Relaxed surfaces of SrMo2As2O12 (P21/c)

Miller indices refer to the conventional cell with roughly a = 6.7 Å, b = 7.0 Å, c = 10.7 Å, beta = 91.4°. A slab's termination, or an adsorbate's site, needn't be the most stable one. Unless it was free, the lattice is the bulk crystal's, which may come from another functional.

A (010) slab with H2O added as an adsorbate (As8H2Mo8O49Sr4), relaxed in r2SCAN with the first 34 atoms held:
71
Lattice="6.5802 0 0 0.3019 10.5357 0 0 0 28.2568" pbc="T T F"
O 1.782 4.249 6.518
O 5.117 5.009 6.535
O 5.307 2.093 6.743
O 0.518 6.758 6.861
O 3.258 6.829 7.012
O 5.286 8.577 7.191
Mo 5.177 6.857 7.383
As 5.15 3.562 7.454
O 1.573 1.864 7.657
As 1.83 6.88 7.931
Sr 6.343 0.091 7.991
Mo 1.815 3.522 8.034
O 3.715 3.603 8.41
O 6.433 3.811 8.566
O 1.779 8.407 8.662
O 1.779 5.576 8.981
O 5.297 6.551 9.041
O 1.471 0.316 9.92
O 5.129 1.034 9.991
O 1.698 3.156 10.227
O 6.474 8.937 10.273
O 3.775 9.059 10.491
Mo 1.875 8.81 10.793
As 1.627 1.645 10.936
Sr 0.191 5.193 11.103
O 4.936 3.397 11.154
O 1.817 7.152 11.166
As 5.208 8.92 11.405
Mo 4.931 1.744 11.549
O 3.045 1.456 11.867
O 0.324 1.667 12.022
O 5.183 7.393 12.111
O 1.648 9.501 12.348
O 5.367 10.229 12.436
O 5.215 4.956 13.321
O 1.499 4.218 13.412
O 5.031 2.12 13.652
O 0.471 6.936 13.73
O 3.19 6.73 13.878
Mo 5.076 7.015 14.198
As 5.058 3.65 14.355
O 1.667 1.874 14.608
O 5.078 8.665 14.602
Sr 0.3 10.477 14.708
As 1.776 6.92 14.813
Mo 1.727 3.536 14.968
O 3.625 3.785 15.27
O 6.323 3.657 15.489
O 1.844 8.428 15.53
O 1.626 5.588 15.826
O 5.27 6.297 15.754
O 1.592 0.324 16.825
O 5.182 1.214 16.862
O 1.633 3.149 17.109
O 6.576 9.033 17.181
O 3.844 8.859 17.331
Sr 6.503 5.372 17.725
Mo 1.954 8.781 17.728
As 1.659 1.634 17.861
O 1.737 7.123 18.116
As 5.283 8.794 18.287
Mo 4.999 1.661 18.492
O 5.11 3.384 18.483
O 3.088 1.581 18.793
O 0.386 1.577 18.982
O 5.429 7.306 18.972
O 1.918 9.511 19.248
O 5.26 10.191 19.245
O 5.06 1.666 20.83
H 4.822 0.734 20.96
H 6.007 1.697 21.019

A (010) slab with H2O added as an adsorbate (As8H2Mo8O49Sr4), relaxed in r2SCAN with the first 34 atoms held:
71
Lattice="6.5802 0 0 0.3019 10.5357 0 0 0 28.2568" pbc="T T F"
O 1.782 4.249 6.518
O 5.117 5.009 6.535
O 5.307 2.093 6.743
O 0.518 6.758 6.861
O 3.258 6.829 7.012
O 5.286 8.577 7.191
Mo 5.177 6.857 7.383
As 5.15 3.562 7.454
O 1.573 1.864 7.657
As 1.83 6.88 7.931
Sr 6.343 0.091 7.991
Mo 1.815 3.522 8.034
O 3.715 3.603 8.41
O 6.433 3.811 8.566
O 1.779 8.407 8.662
O 1.779 5.576 8.981
O 5.297 6.551 9.041
O 1.471 0.316 9.92
O 5.129 1.034 9.991
O 1.698 3.156 10.227
O 6.474 8.937 10.273
O 3.775 9.059 10.491
Mo 1.875 8.81 10.793
As 1.627 1.645 10.936
Sr 0.191 5.193 11.103
O 4.936 3.397 11.154
O 1.817 7.152 11.166
As 5.208 8.92 11.405
Mo 4.931 1.744 11.549
O 3.045 1.456 11.867
O 0.324 1.667 12.022
O 5.183 7.393 12.111
O 1.648 9.501 12.348
O 5.367 10.229 12.436
O 5.221 4.964 13.321
O 1.505 4.231 13.4
O 5.033 2.124 13.642
O 0.48 6.935 13.737
O 3.2 6.741 13.9
Mo 5.09 7.014 14.218
As 5.065 3.653 14.349
O 1.687 1.882 14.587
O 5.101 8.667 14.613
Sr 0.337 10.472 14.633
As 1.779 6.915 14.827
Mo 1.736 3.542 14.954
O 3.633 3.794 15.262
O 6.334 3.656 15.476
O 1.828 8.425 15.545
O 1.633 5.579 15.833
O 5.287 6.301 15.773
O 5.11 1.266 16.699
O 1.565 0.312 16.781
O 1.638 3.145 17.086
O 6.544 9.051 17.211
O 3.838 8.908 17.382
Mo 1.931 8.798 17.731
As 1.647 1.621 17.823
Sr 6.539 5.29 17.79
O 1.735 7.134 18.096
As 5.268 8.866 18.337
Mo 4.984 1.605 18.351
O 5.027 3.326 18.501
O 3.066 1.522 18.748
O 0.322 1.557 18.883
O 5.402 7.422 19.109
O 5.263 10.314 19.247
O 1.856 9.517 19.252
O 0.346 5.579 20.324
H 6.468 6.44 20.307
H 1.21 5.754 20.704

A (010) slab with H2O added as an adsorbate (As8H2Mo8O49Sr4), relaxed in r2SCAN with the first 34 atoms held:
71
Lattice="6.5802 0 0 0.3019 10.5357 0 0 0 28.2568" pbc="T T F"
O 1.782 4.249 6.518
O 5.117 5.009 6.535
O 5.307 2.093 6.743
O 0.518 6.758 6.861
O 3.258 6.829 7.012
O 5.286 8.577 7.191
Mo 5.177 6.857 7.383
As 5.15 3.562 7.454
O 1.573 1.864 7.657
As 1.83 6.88 7.931
Sr 6.343 0.091 7.991
Mo 1.815 3.522 8.034
O 3.715 3.603 8.41
O 6.433 3.811 8.566
O 1.779 8.407 8.662
O 1.779 5.576 8.981
O 5.297 6.551 9.041
O 1.471 0.316 9.92
O 5.129 1.034 9.991
O 1.698 3.156 10.227
O 6.474 8.937 10.273
O 3.775 9.059 10.491
Mo 1.875 8.81 10.793
As 1.627 1.645 10.936
Sr 0.191 5.193 11.103
O 4.936 3.397 11.154
O 1.817 7.152 11.166
As 5.208 8.92 11.405
Mo 4.931 1.744 11.549
O 3.045 1.456 11.867
O 0.324 1.667 12.022
O 5.183 7.393 12.111
O 1.648 9.501 12.348
O 5.367 10.229 12.436
O 5.22 4.965 13.319
O 1.497 4.243 13.398
O 5.032 2.125 13.642
O 0.485 6.933 13.738
O 3.205 6.736 13.907
Mo 5.095 7.011 14.222
As 5.06 3.654 14.347
O 1.681 1.885 14.565
O 5.111 8.666 14.614
Sr 0.355 10.464 14.609
As 1.782 6.909 14.832
Mo 1.728 3.543 14.948
O 3.626 3.795 15.256
O 6.33 3.66 15.474
O 1.834 8.422 15.545
O 1.631 5.579 15.846
O 5.297 6.298 15.775
O 5.099 1.316 16.722
O 1.619 0.305 16.758
O 1.631 3.123 17.061
O 6.577 9.093 17.218
O 3.862 8.886 17.343
Mo 1.962 8.812 17.723
As 1.664 1.608 17.805
Sr 6.552 5.311 17.839
O 1.741 7.157 18.126
As 5.286 8.837 18.313
Mo 5 1.595 18.384
O 5.063 3.312 18.625
O 3.062 1.581 18.768
O 0.341 1.511 18.867
O 5.429 7.376 19.043
O 1.941 9.556 19.232
O 5.232 10.293 19.229
O 1.678 4.796 19.711
H 2.265 5.561 19.714
H 2.25 4.026 19.796

A (010) slab with H2O added as an adsorbate (As8H2Mo8O49Sr4), relaxed in HSE06+D4 with the first 34 atoms held:
71
Lattice="6.5802 0 0 0.3019 10.5357 0 0 0 28.2568" pbc="T T F"
O 1.782 4.249 6.518
O 5.117 5.009 6.535
O 5.307 2.093 6.743
O 0.518 6.758 6.861
O 3.258 6.829 7.012
O 5.286 8.577 7.191
Mo 5.177 6.857 7.383
As 5.15 3.562 7.454
O 1.573 1.864 7.657
As 1.83 6.88 7.931
Sr 6.343 0.091 7.991
Mo 1.815 3.522 8.034
O 3.715 3.603 8.41
O 6.433 3.811 8.566
O 1.779 8.407 8.662
O 1.779 5.576 8.981
O 5.297 6.551 9.041
O 1.471 0.316 9.92
O 5.129 1.034 9.991
O 1.698 3.156 10.227
O 6.474 8.937 10.273
O 3.775 9.059 10.491
Mo 1.875 8.81 10.793
As 1.627 1.645 10.936
Sr 0.191 5.193 11.103
O 4.936 3.397 11.154
O 1.817 7.152 11.166
As 5.208 8.92 11.405
Mo 4.931 1.744 11.549
O 3.045 1.456 11.867
O 0.324 1.667 12.022
O 5.183 7.393 12.111
O 1.648 9.501 12.348
O 5.367 10.229 12.436
O 5.214 4.958 13.302
O 1.52 4.218 13.387
O 5.031 2.13 13.62
O 0.468 6.91 13.708
O 3.202 6.728 13.849
Mo 5.081 7.001 14.175
As 5.059 3.652 14.327
O 1.664 1.892 14.563
O 5.107 8.634 14.573
Sr 0.329 10.461 14.654
As 1.784 6.903 14.765
Mo 1.734 3.533 14.925
O 3.627 3.776 15.228
O 6.336 3.663 15.435
O 1.848 8.408 15.475
O 5.262 6.286 15.714
O 1.635 5.578 15.778
O 1.609 0.315 16.753
O 5.18 1.222 16.783
O 1.643 3.133 17.039
O 6.593 9.042 17.107
O 3.85 8.86 17.251
Mo 1.965 8.782 17.646
Sr 6.508 5.38 17.669
As 1.674 1.622 17.785
O 1.747 7.141 18.032
As 5.29 8.802 18.189
Mo 5.008 1.655 18.398
O 5.127 3.36 18.396
O 3.104 1.576 18.702
O 0.39 1.561 18.884
O 5.44 7.321 18.877
O 5.265 10.199 19.137
O 1.933 9.504 19.152
O 5.074 1.653 20.727
H 4.847 0.72 20.855
H 6.018 1.702 20.917

A (010) slab with H2O added as an adsorbate (As8H2Mo8O49Sr4), relaxed in HSE06+D4 with the first 34 atoms held:
71
Lattice="6.5802 0 0 0.3019 10.5357 0 0 0 28.2568" pbc="T T F"
O 1.782 4.249 6.518
O 5.117 5.009 6.535
O 5.307 2.093 6.743
O 0.518 6.758 6.861
O 3.258 6.829 7.012
O 5.286 8.577 7.191
Mo 5.177 6.857 7.383
As 5.15 3.562 7.454
O 1.573 1.864 7.657
As 1.83 6.88 7.931
Sr 6.343 0.091 7.991
Mo 1.815 3.522 8.034
O 3.715 3.603 8.41
O 6.433 3.811 8.566
O 1.779 8.407 8.662
O 1.779 5.576 8.981
O 5.297 6.551 9.041
O 1.471 0.316 9.92
O 5.129 1.034 9.991
O 1.698 3.156 10.227
O 6.474 8.937 10.273
O 3.775 9.059 10.491
Mo 1.875 8.81 10.793
As 1.627 1.645 10.936
Sr 0.191 5.193 11.103
O 4.936 3.397 11.154
O 1.817 7.152 11.166
As 5.208 8.92 11.405
Mo 4.931 1.744 11.549
O 3.045 1.456 11.867
O 0.324 1.667 12.022
O 5.183 7.393 12.111
O 1.648 9.501 12.348
O 5.367 10.229 12.436
O 5.217 4.965 13.302
O 1.526 4.227 13.372
O 5.031 2.134 13.61
O 0.477 6.904 13.713
O 3.212 6.744 13.871
Mo 5.094 7 14.194
As 5.063 3.654 14.321
O 1.683 1.898 14.544
O 5.131 8.636 14.584
Sr 0.361 10.46 14.587
As 1.787 6.901 14.779
Mo 1.743 3.54 14.909
O 3.633 3.781 15.222
O 6.346 3.66 15.42
O 1.827 8.409 15.488
O 5.279 6.289 15.733
O 1.647 5.568 15.782
O 5.096 1.268 16.62
O 1.582 0.304 16.712
O 1.638 3.13 17.019
O 6.558 9.063 17.145
O 3.842 8.901 17.295
Mo 1.941 8.799 17.65
As 1.65 1.611 17.75
Sr 6.552 5.283 17.722
O 1.736 7.155 18.013
As 5.268 8.872 18.242
Mo 4.981 1.601 18.256
O 5.04 3.303 18.408
O 3.072 1.529 18.661
O 0.315 1.538 18.785
O 5.402 7.439 19.024
O 5.253 10.321 19.139
O 1.885 9.511 19.158
O 0.291 5.591 20.241
H 6.42 6.454 20.198
H 1.12 5.742 20.698
